Relaxed structures: P4/mmm FeNi(001) on Fm-3m MgS(100)

2 cells of FeNi(001) on 1 of MgS(100), with [1-10] along [011]; the film is strained by +3.7% and +3.7% in the plane and −4.1% along its normal. The learned potential PET-MAD placed the film on the substrate, for up to three pairs of terminations. DFT then relaxed up to 6 Å on each side of the interface, with the rest of the substrate held and the rest of the film rigid, and the same atoms of each slab alone.

The interface (8 Fe, 7 Mg, 8 Ni and 7 S atoms), relaxed in r2SCAN+rVV10:
30
Lattice="3.6629 0 0 0 3.6629 0 0 0 43.2" pbc="T T F"
S 1.83 1.828 6.928
Mg 3.66 3.662 7.112
Mg 1.831 1.831 9.54
S 3.662 3.66 9.619
Mg 0 0 12.183
S 1.831 1.831 12.183
S 0 0 14.774
Mg 1.831 1.831 14.774
Mg 0 0 17.364
S 1.831 1.831 17.364
S 0.001 0.002 19.907
Mg 1.833 1.834 19.929
Mg 0.006 0 22.413
S 1.837 1.831 22.514
Fe 0.013 1.83 24.592
Fe 1.843 3.661 24.592
Ni 1.845 1.829 26.275
Ni 0.012 3.662 26.255
Fe 0.013 1.83 27.978
Fe 1.844 3.661 27.978
Ni 1.844 1.83 29.681
Ni 0.013 3.661 29.681
Fe 0.013 1.83 31.378
Fe 1.844 3.661 31.378
Ni 1.844 1.83 33.074
Ni 0.013 3.661 33.074
Fe 0.013 1.83 34.77
Fe 1.844 3.661 34.77
Ni 1.844 1.83 36.466
Ni 0.013 3.661 36.466

The strained slab of P4/mmm FeNi(001) alone (8 Fe and 8 Ni atoms), relaxed in r2SCAN+rVV10:
16
Lattice="3.6629 0 0 0 3.6629 0 0 0 25.6" pbc="T T F"
Fe 0.012 1.831 6.858
Fe 1.844 3.662 6.858
Ni 1.844 1.831 8.542
Ni 0.012 3.662 8.542
Fe 0.012 1.831 10.253
Fe 1.844 3.662 10.253
Ni 1.844 1.831 11.952
Ni 0.012 3.662 11.952
Fe 0.012 1.831 13.648
Fe 1.844 3.662 13.648
Ni 1.844 1.831 15.344
Ni 0.012 3.662 15.344
Fe 0.012 1.831 17.04
Fe 1.844 3.662 17.04
Ni 1.844 1.831 18.736
Ni 0.012 3.662 18.736

The interface (8 Fe, 7 Mg, 8 Ni and 7 S atoms), relaxed in r2SCAN+rVV10:
30
Lattice="3.6629 0 0 0 3.6629 0 0 0 43.2" pbc="T T F"
S 1.83 1.828 6.939
Mg 3.66 3.662 7.122
Mg 1.831 1.831 9.55
S 3.662 3.66 9.63
Mg 0 0 12.194
S 1.831 1.831 12.194
S 0 0 14.784
Mg 1.831 1.831 14.784
Mg 0 0 17.374
S 1.831 1.831 17.374
S 0.001 3.661 19.95
Mg 1.833 1.829 19.987
Mg 3.66 3.655 22.462
S 1.83 1.827 22.613
Ni 3.653 1.813 24.402
Ni 1.823 3.642 24.402
Fe 1.823 1.814 26.1
Fe 3.653 3.642 26.102
Ni 3.654 1.811 27.806
Ni 1.822 3.644 27.806
Fe 1.822 1.812 29.504
Fe 3.653 3.643 29.504
Ni 3.653 1.812 31.2
Ni 1.822 3.643 31.2
Fe 1.822 1.812 32.896
Fe 3.653 3.643 32.896
Ni 3.653 1.812 34.593
Ni 1.822 3.643 34.593
Fe 1.822 1.812 36.289
Fe 3.653 3.643 36.289

The strained slab of P4/mmm FeNi(001) alone (8 Fe and 8 Ni atoms), relaxed in r2SCAN+rVV10:
16
Lattice="3.6629 0 0 0 3.6629 0 0 0 25.6" pbc="T T F"
Ni 3.653 1.811 6.95
Ni 1.822 3.642 6.95
Fe 1.822 1.811 8.531
Fe 3.653 3.642 8.531
Ni 3.654 1.811 10.234
Ni 1.822 3.642 10.234
Fe 1.822 1.811 11.952
Fe 3.654 3.642 11.952
Ni 3.654 1.811 13.648
Ni 1.822 3.642 13.648
Fe 1.822 1.811 15.344
Fe 3.654 3.642 15.344
Ni 3.654 1.811 17.04
Ni 1.822 3.642 17.04
Fe 1.822 1.811 18.736
Fe 3.654 3.642 18.736
